Relaxed structures from a DFT study of perovskite BaTiO3 with 1 Y for Ti and 1 Nb for Ti in 8 formula units; lowest arrangement found, stress-free

They can include metastable forms, forms that only their symmetry keeps from distorting, and reference structures, such as a clean host or a free molecule. Many lattices were held, and may come from another functional. Learned potentials proposed many of the starting structures, and made any amorphous part.

A crystal, started in the perovskite structure (8 Ba, 1 Nb, 24 O, 6 Ti and 1 Y atoms), loosely relaxed in PBEsol with the lattice free:
40
Lattice="8.0494 -0.0006 0.0054 -0.0006 8.2334 0.019 0.0054 0.0191 8.0787" pbc="T T T"
Ba 0.001 4.075 0.019
Ba 8.018 8.148 0.042
Ba 4.087 8.155 0.033
O 2.067 2.079 0.05
O 6.094 2.086 0.077
O 6.045 6.16 0.114
O 1.984 6.252 0.193
Ti 1.97 1.945 1.944
Ti 5.998 1.949 1.938
O 2.063 0.146 2.037
O 6.07 0.096 2.043
O 0.084 2.094 2.049
O 2.065 4.147 2.045
Ti 2.144 5.994 2.036
Ti 6.128 6.019 1.959
O 4.122 2.092 2.055
O 6.075 4.156 2.054
O 4.042 6.168 2.063
O 7.992 6.168 2.065
O 1.985 6.257 3.904
Ba 0.005 4.082 3.965
Ba 4.1 4.055 3.99
Ba 4.082 8.162 3.991
Ba 8.028 8.155 3.982
O 2.071 2.09 4.07
O 6.098 2.096 4.097
O 6.046 6.169 4.078
Ti 6.026 1.953 5.964
Nb 2.008 2.058 6.004
Ti 6.066 6.002 5.961
O 2.097 0.149 6.119
O 6.084 0.154 6.068
O 0.059 2.097 6.086
O 4.104 2.095 6.083
O 2.098 4.004 6.126
O 6.085 4.156 6.075
Y 2.042 6.176 6.078
O 4.218 6.266 6.141
O 7.914 6.271 6.137
Ba 4.11 4.075 8.088

A crystal, started in the perovskite structure (Ba8NbTi6YO24), relaxed in PBEsol with the lattice free:
{"group": "Cm", "cell": {"a": 11.425, "b": 11.4, "c": 8.224, "beta": 90.35}, "sites": [["Ba", "2a", 0.4867, 0, 0.5019], ["Ba", "2a", 0.4869, 0, 0.9995], ["Ba", "2a", 0.4962, 0.5, 0.9978], ["Ba", "2a", 0.4974, 0.5, 0.5015], ["Ba", "4b", 0.241, 0.2452, 0.9981], ["Ba", "4b", 0.2413, 0.2444, 0.5019], ["Nb", "2a", 0.2381, 0.5, 0.2436], ["O", "2a", 0.2476, 0, 0.4812], ["O", "2a", 0.2478, 0, 0.9879], ["O", "2a", 0.2517, 0.5, 0.0075], ["O", "2a", 0.252, 0.5, 0.4756], ["O", "4b", 0.1143, 0.3621, 0.733], ["O", "4b", 0.1228, 0.3752, 0.2393], ["O", "4b", 0.1257, 0.1225, 0.2386], ["O", "4b", 0.1276, 0.1208, 0.7436], ["O", "4b", 0.373, 0.1246, 0.7437], ["O", "4b", 0.3738, 0.3734, 0.2393], ["O", "4b", 0.3746, 0.1264, 0.2386], ["O", "4b", 0.3847, 0.3676, 0.7327], ["O", "4b", 0.4963, 0.2493, 0.989], ["O", "4b", 0.4966, 0.2495, 0.4752], ["Ti", "2a", 0.2346, 0, 0.2555], ["Ti", "2a", 0.236, 0, 0.7609], ["Ti", "4b", 0.4844, 0.2487, 0.2562], ["Ti", "4b", 0.4884, 0.243, 0.7642], ["Y", "2a", 0.2456, 0.5, 0.7435]]}

A crystal, started in the perovskite structure (Ba8NbTi6YO24), relaxed in r2SCAN+rVV10 with the lattice free:
{"group": "Cm", "cell": {"a": 11.47, "b": 11.444, "c": 8.25, "beta": 90.34}, "sites": [["Ba", "2a", 0.4872, 0, 0.501], ["Ba", "2a", 0.4876, 0, 0.9985], ["Ba", "2a", 0.4963, 0.5, 0.9971], ["Ba", "2a", 0.4977, 0.5, 0.5008], ["Ba", "4b", 0.2413, 0.2455, 0.9973], ["Ba", "4b", 0.2416, 0.2445, 0.5011], ["Nb", "2a", 0.2378, 0.5, 0.2437], ["O", "2a", 0.2476, 0, 0.4802], ["O", "2a", 0.2478, 0, 0.9874], ["O", "2a", 0.2507, 0.5, 0.0082], ["O", "2a", 0.2513, 0.5, 0.4752], ["O", "4b", 0.1137, 0.3622, 0.7345], ["O", "4b", 0.123, 0.3755, 0.2399], ["O", "4b", 0.1259, 0.122, 0.2389], ["O", "4b", 0.1279, 0.1203, 0.7436], ["O", "4b", 0.3731, 0.1249, 0.7439], ["O", "4b", 0.3738, 0.3732, 0.2398], ["O", "4b", 0.3749, 0.1269, 0.2388], ["O", "4b", 0.3846, 0.3671, 0.7342], ["O", "4b", 0.4962, 0.2493, 0.9888], ["O", "4b", 0.4964, 0.2496, 0.4744], ["Ti", "2a", 0.2343, 0, 0.2552], ["Ti", "2a", 0.2359, 0, 0.761], ["Ti", "4b", 0.4841, 0.2487, 0.2561], ["Ti", "4b", 0.4883, 0.2429, 0.7644], ["Y", "2a", 0.2457, 0.5, 0.7433]]}

A crystal, started in the perovskite structure (Ba8NbTi6YO24), relaxed in LDA with the lattice free:
{"group": "Cm", "cell": {"a": 11.306, "b": 11.292, "c": 8.136, "beta": 90.25}, "sites": [["Ba", "2a", 0.4874, 0, 0.9988], ["Ba", "2a", 0.4875, 0, 0.5015], ["Ba", "2a", 0.4969, 0.5, 0.9971], ["Ba", "2a", 0.498, 0.5, 0.5008], ["Ba", "4b", 0.2417, 0.2452, 0.9976], ["Ba", "4b", 0.2422, 0.2446, 0.5013], ["Nb", "2a", 0.2397, 0.5, 0.2439], ["O", "2a", 0.2472, 0, 0.4832], ["O", "2a", 0.2474, 0, 0.9888], ["O", "2a", 0.251, 0.5, 0.0071], ["O", "2a", 0.2511, 0.5, 0.4766], ["O", "4b", 0.1142, 0.3621, 0.7323], ["O", "4b", 0.1216, 0.3745, 0.2396], ["O", "4b", 0.1247, 0.123, 0.2392], ["O", "4b", 0.1264, 0.1214, 0.7439], ["O", "4b", 0.3722, 0.1244, 0.7438], ["O", "4b", 0.3732, 0.3737, 0.2397], ["O", "4b", 0.3737, 0.1259, 0.2391], ["O", "4b", 0.3843, 0.3678, 0.7319], ["O", "4b", 0.496, 0.2495, 0.99], ["O", "4b", 0.4962, 0.2495, 0.4771], ["Ti", "2a", 0.2363, 0, 0.2546], ["Ti", "2a", 0.2371, 0, 0.7589], ["Ti", "4b", 0.4866, 0.2484, 0.2557], ["Ti", "4b", 0.4893, 0.2441, 0.7628], ["Y", "2a", 0.2454, 0.5, 0.7437]]}
